Relaxed point defects in MgZnLi2As2 (I-42d)

Each is one defect in a periodic cell, named by the atoms that it adds and removes. Nearby atoms may have rearranged, and its site needn't be the most stable one. Unless it was free, the lattice is the bulk crystal's, which may come from another functional.

One interstitial H atom (As20HLi20Mg10Zn10, charge +1), loosely relaxed in HSE06:
61
Lattice="9.0692 3.0231 -6.0309 -3.0231 9.0692 -6.0309 9.0692 3.0231 6.0309" pbc="T T T"
Mg 6.054 9.062 -9.06
Zn 9.447 11.701 -8.684
As 4.528 7.53 -7.542
As 7.548 10.624 -7.52
As 10.608 13.569 -7.522
Li 8.845 6.234 -6.216
Zn 5.999 6.057 -6.031
Li -0.001 9.096 -6.001
Mg 3.036 9.101 -6.037
Li 6.04 9.076 -5.993
Mg 9.085 9.106 -6.008
Li 12.096 9.111 -5.99
Li 9.054 12.131 -5.985
Zn 12.127 12.094 -6.013
As 10.479 4.739 -4.735
As 1.485 7.547 -4.554
As 4.58 4.537 -4.528
As 7.482 7.596 -4.528
As 4.599 10.611 -4.541
As 10.638 10.613 -4.516
As 13.57 13.617 -4.514
H 11.338 4.025 -3.655
Li 0.003 5.964 -3.087
Li 6.033 6.059 -3.066
Li 12.086 6.097 -3.065
Li 12.099 12.12 -3.051
Li 3.018 3.038 -2.988
Zn 6.053 3.038 -3.021
Li 9.064 3.034 -2.985
Mg 3.035 6.054 -3.015
Mg 9.005 6.133 -2.998
Li 3.126 9.112 -2.995
Zn 6.049 9.098 -3.016
Li 9.084 9.11 -2.978
Zn 12.089 9.097 -3.02
Li 15.099 9.086 -2.984
Mg 9.075 12.114 -2.999
As 4.545 1.583 -1.512
As 1.499 4.508 -1.514
As 7.571 4.498 -1.523
As 4.545 7.619 -1.512
As 10.585 7.624 -1.512
As 16.6 7.614 -1.523
As 7.569 10.543 -1.504
Zn 3.091 3.124 -0.078
Mg 5.992 12.056 -0.064
Li 6.065 3.043 -0.049
Zn 9.075 3.067 0.007
Mg 6.052 6.049 -0.016
Li 9.074 6.054 0.033
Mg 12.082 6.057 0.001
Li 6.058 9.067 -0.042
Zn 9.044 9.052 -0.005
Li 12.113 9.068 -0.047
Li 15.121 6.059 0.06
As 4.489 4.561 1.504
As 10.536 4.552 1.514
As 7.6 7.548 1.496
Mg 6.047 3.034 2.986
Li 9.078 3.037 2.963
Zn 9.063 6.036 2.991

One interstitial H atom (As20HLi20Mg10Zn10, charge -1), relaxed in HSE06:
61
Lattice="9.0692 3.0231 -6.0309 -3.0231 9.0692 -6.0309 9.0692 3.0231 6.0309" pbc="T T T"
Mg 5.953 8.893 -9.228
Li 5.987 12.066 -8.993
Zn 9.03 12.083 -9.036
As 7.512 10.59 -7.584
As 4.511 7.497 -7.488
As 10.569 13.558 -7.54
Li 9.06 6.053 -6.077
Li 9.051 12.071 -6.094
Zn 6.035 6.053 -6.029
Li -0.017 9.071 -5.99
Mg 3.022 9.088 -6.029
Li 6.036 9.07 -6.04
Mg 9.056 9.074 -6.043
Li 12.14 9.117 -5.952
Zn 12.094 12.098 -6.03
As 4.571 4.547 -4.517
As 10.595 4.523 -4.526
As 1.467 7.592 -4.52
As 7.502 7.561 -4.526
As 4.59 10.602 -4.54
As 10.62 10.574 -4.528
H 14.041 10.587 -4.54
As 13.517 13.663 -4.53
Li 12.078 6.021 -3.054
Li 15.03 9.145 -3.062
Li 12.125 12.046 -3.095
Li 3.034 3.023 -2.972
Zn 6.041 3.057 -2.994
Mg 9.042 6.031 -3.007
Li 0.007 6.077 -3.037
Mg 3.009 6.058 -3.018
Li 6.029 6.068 -3.009
Li 3.009 9.098 -2.996
Zn 6.034 9.082 -3.03
Li 9.059 9.063 -2.973
Zn 12.111 9.055 -3.024
Mg 9.07 12.069 -3.007
As 4.512 7.637 -1.563
As 4.533 1.552 -1.515
As 1.541 4.491 -1.475
As 7.511 4.534 -1.461
As 10.59 7.596 -1.536
As 16.62 7.639 -1.542
As 7.542 10.513 -1.484
Zn 3.015 2.998 0.013
Zn 9.062 3.024 -0.037
Li 6.02 3.07 -0.039
Li 9.084 6.014 0.021
Mg 12.092 6.044 -0.001
Mg 18.11 6.049 -0.019
Li 15.104 6.084 0.024
Li 5.955 9.007 0.044
Zn 9.126 9.066 -0.007
Li 12.07 9.071 -0.03
Mg 5.96 6.229 0.173
As 4.463 4.483 1.512
As 10.563 4.503 1.501
As 7.825 7.553 1.51
Mg 6.042 3.029 3.016
Li 9.075 3.03 2.968
Zn 9.151 6.051 3.013

One interstitial H atom (As20HLi20Mg10Zn10, atomic moments summing to 0.5 μB), relaxed in HSE06:
61
Lattice="9.0692 3.0231 -6.0309 -3.0231 9.0692 -6.0309 9.0692 3.0231 6.0309" pbc="T T T"
H 8.508 12.856 -9.797
Mg 6.07 9.079 -9.034
Zn 9.366 11.823 -8.783
As 4.524 7.527 -7.548
As 7.57 10.612 -7.49
As 10.654 13.539 -7.467
Li 8.822 6.243 -6.259
Zn 5.998 6.061 -6.033
Mg 3.018 9.088 -6.038
Li 6.036 9.091 -5.986
Mg 9.087 9.099 -5.992
Li 12.087 9.109 -5.997
Li 9.08 12.107 -5.993
Zn 12.15 12.099 -5.978
Li -0.047 9.162 -5.789
As 10.341 4.845 -4.81
As 4.607 4.523 -4.519
As 1.527 7.515 -4.548
As 7.451 7.616 -4.512
As 4.576 10.613 -4.535
As 10.645 10.606 -4.491
As 13.606 13.63 -4.496
Li 12.046 5.87 -3.129
Li 0.016 6.017 -3.081
Li 3.022 3.042 -2.988
Zn 6.083 3.026 -3.005
Li 9.229 3.102 -3.022
Mg 3.056 6.052 -3.025
Li 6.044 6.057 -3.05
Mg 8.999 6.141 -3.024
Li 3.101 9.089 -2.977
Zn 6.036 9.114 -3.006
Li 9.072 9.11 -2.958
Zn 12.084 9.061 -3.016
Li 15.066 9.087 -3.013
Mg 9.075 12.114 -2.964
Li 12.104 12.133 -3.044
As 1.491 4.542 -1.556
As 16.557 7.63 -1.571
As 4.532 1.595 -1.494
As 7.587 4.491 -1.517
As 4.553 7.617 -1.495
As 10.592 7.604 -1.515
As 7.562 10.556 -1.484
Zn 2.997 3.122 -0.086
Li 6.048 3.048 -0.044
Zn 9.08 3.049 0
Mg 6.054 6.037 -0.005
Mg 12.106 6.046 -0.006
Li 9.082 6.058 0.028
Li 6.066 9.085 -0.028
Zn 9.074 9.064 -0.006
Li 12.119 9.056 -0.04
Li 15.137 6.044 0.065
As 4.448 4.533 1.495
As 10.541 4.546 1.515
As 7.605 7.563 1.496
Mg 6.007 3.029 2.992
Li 9.061 3.043 2.957
Zn 9.059 6.05 2.98
Mg 8.999 3.059 5.948
